Relaxed point defects in SrGa2B2O7 (R-3c)

Each is one defect in a periodic cell, named by the atoms that it adds and removes. Nearby atoms may have rearranged, and its site needn't be the most stable one. Unless it was free, the lattice is the bulk crystal's, which may come from another functional.

One O vacancy (B16Ga16O55Sr8), relaxed in r2SCAN+rVV10:
95
Lattice="9.8863 0 0 -4.9432 8.5618 0 19.7727 -11.4158 16.4824" pbc="T T T"
O 3.971 1.888 1.443
O 6.266 2.494 1.443
O 4.593 4.179 1.443
B 4.943 2.854 1.534
O 1.944 -0.139 1.561
O 9.035 1.753 1.561
O -0.641 4.132 1.579
O 1.685 5.941 1.579
O 3.851 6.948 1.561
O -1.044 7.051 1.579
O 6.851 -0.252 1.663
O 1.299 2.755 1.663
B -0.071 2.885 1.657
O 6.679 6.059 1.663
B 2.48 7.058 1.657
B -2.409 7.181 1.657
Ga 7.418 1.36 2.381
Ga 2.412 1.458 2.381
Ga 0 5.708 2.363
Ga 4.999 5.744 2.381
O 4.943 -2.854 4.121
O 9.735 -2.854 4.121
O 2.547 1.296 4.121
O 7.491 1.558 4.121
Ga 9.943 -2.89 5.86
Ga 14.83 -2.854 5.879
Ga 7.355 1.396 5.86
Ga 12.361 1.494 5.86
B 12.421 -4.327 6.584
B 17.309 -4.204 6.584
O 11.622 -3.205 6.578
B 14.759 -0.031 6.584
O 6.243 0.099 6.578
O 11.794 3.106 6.578
O 13.785 -4.197 6.662
O 8.794 -4.094 6.68
O 16.515 -3.087 6.662
O 14.189 -1.278 6.662
B 9.886 0 6.707
O 13.978 1.101 6.68
O 6.887 2.993 6.68
O 9.536 -1.325 6.799
O 11.209 0.36 6.799
O 8.914 0.966 6.799
Sr 19.773 -5.708 8.266
Sr 12.225 -1.425 8.304
Sr 7.483 -1.312 8.304
Sr 9.951 2.738 8.304
O 17.776 -5.891 9.786
O 15.635 -3.965 9.811
O 10.727 -3.887 9.786
O 13.465 -2.996 9.811
O 15.389 -1.601 9.811
O 15.986 1.216 9.786
O 12.909 -5.87 9.914
O 18.402 -3.009 9.914
B 14.83 -2.854 9.86
O 13.177 0.317 9.914
B 9.877 -2.82 10.018
B 7.449 1.418 10.018
B 12.333 1.402 10.018
O 10.403 -1.561 10.15
O 8.276 0.333 10.15
O 10.98 1.228 10.15
Ga 17.271 -4.298 10.621
Ga 12.359 -4.246 10.621
Ga 14.859 -0.018 10.621
Ga 9.886 0 11.096
O 19.966 -8.562 12.362
O 17.205 -4.448 12.362
O 12.261 -4.114 12.362
Ga 24.716 -8.562 13.627
Ga 19.802 -8.544 14.103
Ga 17.302 -4.316 14.103
Ga 22.214 -4.264 14.103
O 25.81 -9.79 14.573
O 23.105 -8.895 14.573
O 25.233 -7 14.573
B 22.278 -9.979 14.706
B 27.162 -9.964 14.706
B 24.707 -5.742 14.706
O 18.12 -8.879 14.81
O 23.345 -5.553 14.81
O 17.852 -2.691 14.81
O 20.929 -9.778 14.937
O 20.332 -6.961 14.913
B 19.773 -5.708 14.864
O 18.408 -5.566 14.913
O 15.67 -4.675 14.937
O 20.578 -4.597 14.913
O 22.719 -2.671 14.937
Sr 24.781 -11.299 16.419
Sr 22.312 -7.249 16.419
Sr 27.054 -7.137 16.419
Sr 14.83 -2.854 16.457
